Relaxed structures: Fddd RuGa2(001) on P-3m1 La2O2S(0001)

3 cells of RuGa2(001) on 4 of La2O2S(0001), with [310] along [11-20]; the film is strained by −0.9% and −1.0% in the plane and +0.9% along its normal. The learned potential PET-MAD placed the film on the substrate, for up to three pairs of terminations. DFT then relaxed up to 6 Å on each side of the interface, with the rest of the substrate held and the rest of the film rigid, and the same atoms of each slab alone.

The interface (66 Ga, 24 La, 24 O, 33 Ru and 12 S atoms), relaxed in r2SCAN+rVV10:
159
Lattice="8.0848 0 0 -4.0424 7.0017 0 0 0 57.6" pbc="T T F"
O -0.005 2.33 7.197
O 4.037 2.33 7.197
O -2.026 5.831 7.197
O 2.016 5.831 7.197
La 2.015 1.164 7.765
La 6.057 1.164 7.765
La -0.006 4.665 7.765
La 4.036 4.665 7.765
S 4.037 0.001 9.732
S 8.08 0.001 9.732
S 2.016 3.501 9.732
S 6.059 3.501 9.732
La -0.007 2.331 11.69
La 4.035 2.331 11.69
La -2.028 5.832 11.69
La 2.014 5.832 11.69
O 2.021 1.167 12.322
O 6.064 1.167 12.322
O 0 4.668 12.322
O 4.042 4.668 12.322
O 0 2.334 14.102
O 4.042 2.334 14.102
O -2.021 5.835 14.102
O 2.021 5.835 14.102
La 2.021 1.167 14.736
La 6.064 1.167 14.736
La 0 4.668 14.736
La 4.042 4.668 14.736
S 0 0 16.678
S 4.042 0 16.678
S -2.021 3.501 16.678
S 2.021 3.501 16.678
La 0 2.334 18.619
La 4.042 2.334 18.619
La -2.021 5.835 18.619
La 2.021 5.835 18.619
O 2.021 1.167 19.253
O 6.064 1.167 19.253
O 0 4.668 19.253
O 4.042 4.668 19.253
O 0 2.334 21.033
O 4.042 2.334 21.033
O -2.021 5.835 21.033
O 2.021 5.835 21.033
La 2.017 1.165 21.664
La 6.064 1.173 21.672
La -0.008 4.663 21.667
La 4.047 4.666 21.672
S 0.045 0.027 23.575
S 3.971 0.026 23.608
S 2.008 3.428 23.608
S -2.013 3.505 23.656
La 1.979 5.812 25.355
La 0.005 2.319 25.605
La 4.09 2.359 25.647
La -2.033 5.843 25.607
O 6.097 1.046 26.035
O 3.949 4.753 26.03
O 0.096 4.728 26.244
O 1.905 1.093 26.33
Ga 6.333 0.538 28.104
Ga 3.62 5.183 28.096
Ru 0.809 5.122 28.4
Ru 0.972 0.568 28.472
Ga 3.675 0.559 28.545
Ga 2.322 2.878 28.54
Ga -0.558 2.833 28.617
Ga -1.876 5.093 28.62
Ru 4.921 2.831 28.664
Ru 2.917 6.339 30.641
Ga 0.231 1.648 30.715
Ga 5.646 1.611 30.675
Ru 2.913 1.678 30.732
Ga 1.569 4.043 30.688
Ga 4.232 4.068 30.674
Ga 0.219 6.293 30.686
Ga -2.465 6.402 30.708
Ru -1.111 4.013 30.768
Ga 1.582 1.686 32.898
Ga 4.269 1.663 32.879
Ru 6.955 1.664 32.887
Ga 0.228 3.997 32.902
Ru 2.924 4.016 32.882
Ga 5.607 4.017 32.889
Ru -1.121 6.345 32.891
Ga 4.244 6.322 32.868
Ga 1.588 6.36 32.864
Ga 2.234 0.49 35.064
Ru 4.939 0.507 35.063
Ga 7.644 0.522 35.063
Ru 0.896 2.841 35.063
Ga 6.277 2.824 35.064
Ga 3.602 2.856 35.063
Ga -0.441 5.19 35.063
Ga 2.234 5.158 35.064
Ru 4.939 5.175 35.063
Ga 3.602 0.521 37.25
Ga 6.276 0.491 37.248
Ga 2.233 2.825 37.248
Ga -0.44 2.855 37.25
Ga -1.809 5.159 37.248
Ga 3.602 5.189 37.25
Ru 0.897 0.506 37.25
Ru 4.939 2.84 37.25
Ru 0.897 5.173 37.25
Ga 0.213 1.657 39.436
Ru 2.918 1.674 39.434
Ga 5.623 1.689 39.435
Ru -1.125 4.008 39.434
Ga 1.58 4.023 39.435
Ga 4.255 3.991 39.436
Ga 0.213 6.325 39.436
Ru 2.918 6.342 39.434
Ga -2.462 6.357 39.435
Ga 1.581 1.688 41.621
Ga 4.254 1.658 41.619
Ru 6.96 1.673 41.622
Ga 0.212 3.992 41.619
Ru 2.918 4.006 41.622
Ga 5.623 4.022 41.621
Ru -1.124 6.34 41.622
Ga 4.254 6.326 41.619
Ga 1.581 6.356 41.621
Ga 2.234 0.49 43.808
Ru 4.939 0.507 43.806
Ga 7.644 0.522 43.807
Ru 0.896 2.841 43.806
Ga 6.277 2.824 43.808
Ga 3.602 2.856 43.807
Ga -0.441 5.19 43.807
Ga 2.234 5.158 43.808
Ru 4.939 5.175 43.806
Ru 0.897 0.506 45.953
Ga 3.607 0.516 45.989
Ga 6.272 0.499 45.988
Ga 2.23 2.833 45.988
Ru 4.939 2.84 45.953
Ga -0.436 2.85 45.989
Ga -1.812 5.167 45.988
Ru 0.897 5.174 45.953
Ga 3.607 5.184 45.989
Ru 2.915 1.672 48.105
Ru -1.127 4.006 48.105
Ru 2.915 6.339 48.105
Ga 0.233 1.655 48.19
Ga 5.595 1.691 48.19
Ga 1.552 4.025 48.19
Ga 4.276 3.989 48.19
Ga 0.233 6.323 48.19
Ga -2.49 6.359 48.19
Ru 6.957 1.672 50.25
Ru 2.915 4.006 50.25
Ru -1.127 6.34 50.25
Ga 1.605 1.671 50.48
Ga 4.225 1.671 50.486
Ga 0.183 4.005 50.486
Ga 5.648 4.005 50.48
Ga 1.605 6.339 50.48
Ga 4.225 6.339 50.486

The strained slab of Fddd RuGa2(001) alone (66 Ga and 33 Ru atoms), relaxed in r2SCAN+rVV10:
99
Lattice="8.0848 0 0 -4.0424 7.0017 0 0 0 35.84" pbc="T T F"
Ga 3.554 0.519 6.902
Ga 6.265 0.46 6.902
Ga 2.222 2.794 6.902
Ga -0.489 2.853 6.902
Ga -1.82 5.128 6.902
Ga 3.554 5.187 6.902
Ru 0.867 0.49 7.083
Ru 4.91 2.824 7.083
Ru 0.867 5.158 7.083
Ga 5.601 1.646 9.175
Ga 0.177 1.667 9.175
Ru 2.888 1.657 9.198
Ru -1.154 3.991 9.198
Ga 1.558 3.98 9.175
Ga 4.219 4.001 9.175
Ga -2.484 6.314 9.175
Ga 0.177 6.335 9.175
Ru 2.888 6.325 9.198
Ga 4.229 1.643 11.365
Ga 1.548 1.671 11.366
Ru 6.931 1.657 11.373
Ga 0.186 3.977 11.365
Ru 2.888 3.991 11.373
Ga 5.591 4.004 11.366
Ru -1.154 6.325 11.373
Ga 1.548 6.338 11.366
Ga 4.229 6.311 11.365
Ga 2.204 0.473 13.548
Ru 4.909 0.49 13.546
Ga 7.614 0.505 13.547
Ru 0.867 2.824 13.546
Ga 3.572 2.839 13.547
Ga 6.247 2.807 13.548
Ga 2.205 5.141 13.548
Ga -0.47 5.173 13.547
Ru 4.909 5.158 13.546
Ru 0.867 0.489 15.734
Ga 3.573 0.504 15.733
Ga 6.246 0.474 15.732
Ga -0.47 2.838 15.733
Ga 2.204 2.808 15.732
Ru 4.91 2.823 15.734
Ga -1.839 5.142 15.732
Ru 0.867 5.157 15.734
Ga 3.573 5.172 15.733
Ga 0.183 1.64 17.92
Ru 2.888 1.657 17.918
Ga 5.593 1.672 17.919
Ru -1.154 3.991 17.918
Ga 1.551 4.006 17.919
Ga 4.226 3.974 17.92
Ga -2.492 6.34 17.919
Ga 0.183 6.308 17.92
Ru 2.888 6.325 17.918
Ga 4.225 1.641 20.103
Ga 1.551 1.671 20.105
Ru 6.931 1.656 20.106
Ga 0.182 3.975 20.103
Ru 2.888 3.99 20.106
Ga 5.594 4.005 20.105
Ru -1.154 6.324 20.106
Ga 1.551 6.339 20.105
Ga 4.225 6.309 20.103
Ga 2.204 0.473 22.292
Ru 4.909 0.49 22.29
Ga 7.614 0.505 22.291
Ru 0.867 2.824 22.29
Ga 3.572 2.839 22.291
Ga 6.247 2.807 22.292
Ga 2.205 5.141 22.292
Ga -0.47 5.173 22.291
Ru 4.909 5.158 22.29
Ru 0.867 0.49 24.436
Ru 4.91 2.823 24.436
Ru 0.867 5.157 24.436
Ga 3.577 0.499 24.473
Ga 6.243 0.482 24.472
Ga -0.466 2.833 24.473
Ga 2.2 2.816 24.472
Ga -1.842 5.15 24.472
Ga 3.577 5.167 24.473
Ru 2.886 1.655 26.589
Ru -1.157 3.989 26.589
Ru 2.886 6.323 26.589
Ga 0.204 1.638 26.674
Ga 5.565 1.674 26.674
Ga 1.523 4.008 26.674
Ga 4.246 3.972 26.674
Ga -2.52 6.342 26.674
Ga 0.204 6.306 26.674
Ru 6.928 1.655 28.734
Ru 2.885 3.989 28.734
Ru -1.157 6.323 28.734
Ga 1.576 1.654 28.963
Ga 4.196 1.654 28.97
Ga 0.153 3.988 28.97
Ga 5.618 3.988 28.963
Ga 1.576 6.322 28.963
Ga 4.196 6.322 28.97
